Relaxed point defects in YMgScO4 (Pnma)

Each is one defect in a periodic cell, named by the atoms that it adds and removes. Nearby atoms may have rearranged, and its site needn't be the most stable one. Unless it was free, the lattice is the bulk crystal's, which may come from another functional.

One interstitial K atom (KMg16O64Sc16Y16, charge +1), relaxed in r2SCAN:
113
Lattice="-9.3565 -6.243 0 9.3565 -6.243 0 0 -6.243 10.8522" pbc="T T T"
O -8.2 -7.055 0.34
O 1.156 -3.872 0.34
O 1.223 -10.137 0.351
O 1.223 -7.033 0.351
O -5.628 -6.962 0.533
O 3.728 -3.961 0.534
O 3.87 -10.122 0.842
O 3.87 -7.046 0.842
K -3.666 -8.584 1.117
Mg 5.366 -8.584 1.237
Sc -0.695 -10.186 1.293
Sc -0.695 -6.984 1.293
Sc 8.599 -7.023 1.26
Mg 5.401 -5.578 1.263
Mg -3.956 -5.348 1.262
Sc -0.757 -3.903 1.26
Y 2.379 -11.706 1.682
Y 2.406 -8.584 1.724
Y 2.379 -5.463 1.683
Y -7.136 -8.585 1.885
O 6.693 -7.061 2.082
O -2.663 -3.866 2.082
O -2.499 -10.373 2.209
O -2.498 -6.796 2.209
O -0.057 -11.745 2.387
O -0.182 -8.585 2.421
O -0.058 -5.424 2.387
O -0.13 -2.341 2.4
O -4.943 -5.483 3.029
O 4.414 -5.444 3.029
O -5.127 -8.584 3.078
O 4.503 -8.584 3.103
O 2.021 -10.126 3.455
O -7.38 -7.002 3.486
O 2.021 -7.043 3.455
O 1.977 -3.924 3.487
Y -2.204 -8.585 3.823
Y 7.002 -8.584 3.84
Y -2.238 -11.729 3.866
Y -2.238 -5.441 3.866
Sc 3.931 -10.154 4.243
Sc -5.446 -10.144 4.244
Sc -5.446 -7.025 4.244
Sc 3.931 -7.015 4.244
Mg 0.699 -11.711 4.28
Mg -8.777 -8.584 4.335
Mg 0.708 -8.584 4.281
Mg 0.699 -5.457 4.28
O -0.818 -13.295 4.638
O -0.787 -10.151 4.647
O -0.787 -7.018 4.647
O -0.818 -3.874 4.638
O -3.478 -10.123 5.124
O -3.478 -7.047 5.123
O 5.854 -10.146 5.165
O 5.854 -7.023 5.166
O -5.855 -11.679 5.732
O 3.501 -11.732 5.732
O -5.833 -8.584 5.79
O 3.512 -8.584 5.768
O 0.876 -14.827 6.333
O 0.877 -11.723 6.315
O 0.883 -8.584 6.309
O 0.877 -5.445 6.315
Mg -0.597 -13.278 6.639
Sc -3.888 -11.674 6.606
Sc 5.469 -11.738 6.605
Mg -0.59 -10.147 6.642
Mg 8.759 -10.133 6.639
Mg -0.591 -7.021 6.642
Sc -3.886 -8.585 6.651
Sc 5.4 -8.585 6.795
Y 2.354 -13.278 7.105
Y 2.337 -10.152 7.099
Y -7.003 -10.134 7.105
Y 2.337 -7.016 7.1
O -1.962 -14.827 7.387
O -1.976 -11.716 7.431
O 7.38 -11.696 7.431
O -1.961 -8.584 7.427
O -4.621 -13.148 7.736
O 4.733 -10.264 7.734
O 4.895 -13.266 7.82
O -4.462 -10.146 7.82
O 0.157 -10.165 8.54
O 0.156 -7.005 8.541
O 0.137 -16.373 8.57
O 0.137 -13.283 8.57
O 2.656 -11.834 8.843
O -6.702 -11.578 8.841
O 2.592 -8.584 8.8
O 2.707 -14.827 8.9
Y -2.225 -13.26 9.16
Y 7.133 -10.152 9.161
Y -2.283 -10.133 9.177
Y -2.283 -7.037 9.178
O -3.786 -14.83 9.533
Mg -5.197 -12.573 9.509
Mg 4.161 -10.835 9.51
Sc 0.785 -14.827 9.713
Mg 4.084 -13.469 9.696
Sc -8.588 -11.706 9.694
Sc 0.769 -11.706 9.694
Mg -5.273 -9.939 9.696
Sc 0.713 -8.585 9.685
O -3.782 -8.584 10.038
O 5.68 -11.806 10.08
O -3.675 -11.607 10.08
Mg 3.776 -8.583 10.304
O -1.202 -14.828 10.619
O -1.131 -11.714 10.6
O 8.225 -11.699 10.6
O -1.189 -8.585 10.585
